Relaxed point defects in Fe3Ge (P63/mmc)

Each is one defect in a periodic cell, named by the atoms that it adds and removes. Nearby atoms may have rearranged, and its site needn't be the most stable one. Unless it was free, the lattice is the bulk crystal's, which may come from another functional.

One Fe vacancy (Fe47Ge16, net moment 120 μB), relaxed in r2SCAN:
63
Lattice="-2.5873 4.4814 8.4628 2.5873 -4.4814 8.4628 10.3493 0 0" pbc="T T T"
Fe 1.253 -0.715 3.176
Fe 3.919 -0.717 3.18
Fe 6.423 -0.722 3.181
Fe 9.107 -0.72 3.179
Fe 0.019 1.461 3.156
Ge 2.589 1.518 3.153
Fe 5.157 1.455 3.164
Ge 7.761 1.493 3.166
Ge 2.586 -1.495 5.302
Ge 7.76 -1.498 5.3
Fe 5.173 -1.43 5.289
Fe 10.347 -1.442 5.297
Fe 1.244 0.715 5.283
Fe 3.925 0.713 5.296
Fe 6.417 0.715 5.292
Fe 9.103 0.718 5.279
Fe 2.606 -3.02 7.423
Ge 5.176 -2.963 7.426
Fe 7.745 -3.026 7.415
Ge 10.348 -2.988 7.412
Fe 1.253 -0.719 7.414
Fe 9.097 -0.72 7.411
Fe 0 1.429 7.399
Fe 5.176 1.434 7.406
Ge 2.59 1.494 7.405
Ge 7.76 1.495 7.4
Fe -1.334 3.766 7.402
Fe 1.332 3.765 7.398
Fe 3.836 3.759 7.398
Fe 6.52 3.762 7.4
Fe 3.922 -0.726 7.462
Fe 6.432 -0.726 7.459
Fe 3.838 -3.784 9.521
Fe 6.509 -3.788 9.521
Fe 9.003 -3.76 9.521
Fe 11.694 -3.758 9.521
Ge 2.619 -1.489 9.521
Ge 7.73 -1.493 9.521
Fe 10.348 -1.441 9.521
Fe 1.248 0.726 9.521
Fe 3.919 0.716 9.521
Fe 6.428 0.712 9.521
Fe 9.094 0.724 9.521
Ge -0.001 2.974 9.521
Fe 2.593 3.043 9.521
Ge 5.174 2.981 9.521
Fe 7.754 3.042 9.521
Fe 1.253 -0.719 11.628
Fe 3.922 -0.726 11.579
Fe 6.432 -0.726 11.583
Fe 9.097 -0.72 11.63
Fe 0 1.429 11.642
Fe 5.176 1.434 11.635
Ge 2.59 1.494 11.636
Ge 7.76 1.495 11.641
Ge 2.586 -1.495 13.74
Ge 7.76 -1.498 13.742
Fe 10.347 -1.442 13.744
Fe 3.925 0.713 13.745
Fe 6.417 0.715 13.75
Fe 5.173 -1.43 13.752
Fe 1.244 0.715 13.759
Fe 9.103 0.718 13.762

One Ge vacancy (Fe48Ge15, net moment 122.7 μB), relaxed in r2SCAN:
63
Lattice="-2.5873 4.4814 8.4628 2.5873 -4.4814 8.4628 10.3493 0 0" pbc="T T T"
Fe 0.002 1.435 3.115
Fe 1.252 -0.725 3.19
Fe 3.922 -0.723 3.179
Fe 6.43 -0.724 3.166
Fe 9.101 -0.725 3.177
Fe 5.176 1.449 3.166
Ge 2.571 1.503 3.157
Ge 7.78 1.504 3.152
Ge 2.588 -1.493 5.332
Ge 7.762 -1.494 5.289
Fe 5.17 -1.443 5.284
Fe 10.353 -1.443 5.299
Fe 1.248 0.72 5.289
Fe 3.923 0.718 5.284
Fe 6.425 0.722 5.275
Fe 9.102 0.725 5.28
Ge 5.158 -2.979 7.422
Fe 7.763 -3.033 7.412
Ge 10.367 -2.977 7.427
Fe 6.429 -0.72 7.393
Fe 9.097 -0.719 7.401
Fe -0.002 1.447 7.389
Fe 5.178 1.446 7.393
Ge 2.587 1.475 7.422
Ge 7.763 1.495 7.409
Fe -1.335 3.756 7.389
Fe 1.335 3.758 7.399
Fe 3.843 3.758 7.412
Fe 6.513 3.757 7.401
Fe 2.589 -3.047 7.464
Fe 1.243 -0.716 7.464
Fe 3.937 -0.715 7.454
Fe 6.532 -3.775 9.521
Fe 8.991 -3.772 9.521
Fe 3.823 -3.727 9.521
Fe 11.695 -3.725 9.521
Fe 5.131 -1.455 9.521
Ge 7.757 -1.488 9.521
Fe 10.383 -1.454 9.521
Fe 1.271 0.693 9.521
Fe 3.893 0.689 9.521
Fe 6.391 0.702 9.521
Fe 9.124 0.706 9.521
Ge -0.006 2.984 9.521
Ge 5.177 2.981 9.521
Fe 2.584 3.062 9.521
Fe 7.761 3.068 9.521
Fe 1.243 -0.716 11.578
Fe 3.937 -0.715 11.587
Fe 6.429 -0.72 11.648
Fe 9.097 -0.719 11.64
Fe 5.178 1.446 11.648
Ge 2.587 1.475 11.62
Ge 7.763 1.495 11.632
Fe -0.002 1.447 11.653
Ge 2.588 -1.493 13.709
Fe 10.353 -1.443 13.742
Ge 7.762 -1.494 13.752
Fe 5.17 -1.443 13.757
Fe 1.248 0.72 13.752
Fe 3.923 0.718 13.757
Fe 6.425 0.722 13.766
Fe 9.102 0.725 13.762
